Relaxed structures: P-3m1 NiTe2(0001) on P42/mnm MgSb2O6(001)

5 cells of NiTe2(0001) on 3 of MgSb2O6(001), with [1-100] along [110]; the film is strained by +2.5% and −1.4% in the plane and −0.7% along its normal. The learned potential PET-MAD placed the film on the substrate, for up to three pairs of terminations. DFT then relaxed up to 6 Å on each side of the interface, with the rest of the substrate held and the rest of the film rigid, and the same atoms of each slab alone.

The interface (12 Mg, 15 Ni, 72 O, 24 Sb and 30 Te atoms), relaxed in r2SCAN+rVV10:
153
Lattice="4.6503 4.6503 0 -9.3006 4.6503 0 0 0 46.08" pbc="T T F"
O -5.927 3.37 6.634
O -1.277 3.37 6.634
O -8.02 5.928 6.638
O -3.37 5.928 6.638
O 1.28 5.928 6.638
O -5.927 8.02 6.634
Sb 0 0 7.074
Sb -4.65 4.65 7.074
Sb 0 4.65 7.074
Mg -2.326 2.324 8.248
Mg 2.325 2.324 8.248
Mg -2.326 6.974 8.248
O -0.915 0.913 8.55
O -3.736 3.735 8.549
O 0.914 3.735 8.549
O -5.565 5.564 8.55
O -0.915 5.564 8.55
O -3.736 8.385 8.549
O 1.405 1.403 10.046
O -6.056 3.246 10.046
O -1.405 3.246 10.046
O 3.245 3.246 10.046
O -3.246 6.054 10.046
O 1.405 6.054 10.046
Sb -4.649 4.649 10.085
Sb 0.001 4.649 10.085
Sb -4.649 9.299 10.085
Sb -2.325 2.325 11.544
Sb 2.326 2.325 11.544
Sb -2.325 6.975 11.544
O -0.921 0.924 11.551
O -3.727 3.727 11.551
O 0.923 3.727 11.551
O -5.572 5.574 11.551
O -0.921 5.574 11.551
O -3.727 8.378 11.551
Mg 0 0 13.114
O 1.437 1.437 13.114
O -6.087 3.213 13.114
O -1.437 3.213 13.114
O 3.213 3.213 13.114
Mg -4.65 4.65 13.114
Mg 0 4.65 13.114
O -3.213 6.087 13.114
O 1.437 6.087 13.114
O -0.921 0.921 14.699
Sb -2.325 2.325 14.664
Sb 2.325 2.325 14.664
O -3.729 3.729 14.699
O 0.921 3.729 14.699
O -5.571 5.571 14.699
O -0.921 5.571 14.699
Sb -2.325 6.975 14.664
O -3.729 8.38 14.699
Sb 0 0 16.19
O 1.404 1.404 16.155
O -6.055 3.246 16.155
O -1.404 3.246 16.155
O 3.246 3.246 16.155
Sb -4.65 4.65 16.19
Sb 0 4.65 16.19
O -3.246 6.055 16.155
O 1.404 6.055 16.155
O -0.888 0.888 17.741
Mg -2.325 2.325 17.741
Mg 2.325 2.325 17.741
O -3.762 3.762 17.741
O 0.888 3.762 17.741
O -5.539 5.539 17.741
O -0.888 5.539 17.741
Mg -2.325 6.975 17.741
O -3.762 8.412 17.741
O 1.394 1.396 19.291
O -6.035 3.238 19.32
O 3.248 3.247 19.298
O -1.411 3.265 19.32
Sb 4.645 4.645 19.297
Sb -4.643 4.651 19.302
Sb 0 4.659 19.303
O -3.238 6.05 19.325
O 1.398 6.064 19.324
Sb 2.314 2.314 20.749
O -0.921 0.941 20.782
Sb -2.329 2.345 20.793
O -3.736 3.739 20.813
O 0.921 3.73 20.785
O -5.573 5.57 20.785
O -0.911 5.565 20.813
Sb -2.306 6.971 20.795
O -3.709 8.381 20.782
O -6.049 7.899 22.232
O 1.45 1.451 22.311
O -3.179 6.028 22.345
O 1.375 6.129 22.345
O -6.078 3.213 22.37
O -1.433 3.224 22.367
Mg 0.024 0.026 22.466
Mg 0.04 4.607 22.52
Mg -4.698 4.689 22.518
Sb 2.409 2.409 23.762
Sb -2.267 2.227 23.858
Sb -2.43 7.031 23.862
O -1.026 0.793 24
O -3.848 8.294 24.003
O 0.947 3.579 24.112
O -5.718 5.599 24.113
O -3.493 3.858 24.222
O -0.787 5.799 24.227
Te -3.431 4.909 26.016
Te 0.262 5.863 26.015
Te -0.631 2.189 26.35
Te -7.107 4.022 26.354
Te -6.103 7.844 26.451
Ni -4.933 3.378 27.455
Ni -1.269 4.361 27.459
Ni 2.547 5.29 27.677
Ni -7.691 6.253 27.668
Ni -4.007 7.197 27.678
Te -1.879 6.471 28.747
Te -2.828 2.763 28.751
Te 0.874 3.806 28.825
Te -5.476 5.514 28.83
Te 0.083 0.082 29.08
Te -0.672 2.143 31.541
Te 3.048 3.073 31.541
Te -7.182 4.003 31.541
Te -3.462 4.933 31.541
Te 0.258 5.863 31.541
Ni 1.486 1.513 32.836
Ni -5.024 3.373 32.836
Ni -1.304 4.303 32.836
Ni 2.416 5.234 32.836
Ni -4.094 7.094 32.836
Te -2.863 2.741 34.128
Te 0.857 3.671 34.128
Te 4.577 4.602 34.128
Te -5.654 5.531 34.128
Te -1.933 6.462 34.128
Te -0.746 2.069 36.842
Te 2.975 2.999 36.842
Te -7.256 3.929 36.842
Te -3.536 4.859 36.842
Te 0.184 5.789 36.842
Ni 1.407 1.43 38.111
Ni -5.103 3.29 38.111
Ni -1.383 4.22 38.111
Ni 2.337 5.15 38.111
Ni -4.173 7.01 38.111
Te -2.951 2.653 39.425
Te 0.769 3.583 39.425
Te 4.489 4.513 39.425
Te -5.742 5.443 39.425
Te -2.021 6.373 39.425

The strained slab of P-3m1 NiTe2(0001) alone (15 Ni and 30 Te atoms), relaxed in r2SCAN+rVV10:
45
Lattice="4.6503 4.6503 0 -9.3006 4.6503 0 0 0 26.88" pbc="T T F"
Te -0.544 2.231 6.881
Te -7.055 4.091 6.881
Te -3.334 5.021 6.881
Te 0.386 5.951 6.881
Te -6.124 7.811 6.881
Ni -4.899 3.455 8.188
Ni -1.178 4.385 8.188
Ni 2.542 5.315 8.189
Ni -7.689 6.245 8.189
Ni -3.969 7.175 8.189
Te -2.737 2.819 9.466
Te 0.983 3.749 9.466
Te -9.247 4.679 9.466
Te -5.527 5.609 9.466
Te -1.807 6.539 9.466
Te -0.639 2.152 12.149
Te 3.081 3.082 12.149
Te -7.15 4.012 12.149
Te -3.429 4.942 12.149
Te 0.291 5.872 12.149
Ni 1.519 1.522 13.444
Ni -4.991 3.382 13.444
Ni -1.271 4.312 13.444
Ni 2.449 5.243 13.444
Ni -4.061 7.103 13.444
Te -2.83 2.75 14.736
Te 0.89 3.68 14.736
Te 4.61 4.611 14.736
Te -5.621 5.541 14.736
Te -1.901 6.471 14.736
Te -0.713 2.078 17.45
Te 3.007 3.008 17.45
Te -7.223 3.938 17.45
Te -3.503 4.868 17.45
Te 0.217 5.798 17.45
Ni 1.44 1.439 18.72
Ni -5.07 3.299 18.72
Ni -1.35 4.229 18.72
Ni 2.37 5.159 18.72
Ni -4.14 7.019 18.72
Te -2.919 2.662 20.033
Te 0.802 3.592 20.033
Te 4.522 4.522 20.033
Te -5.709 5.452 20.033
Te -1.988 6.382 20.033
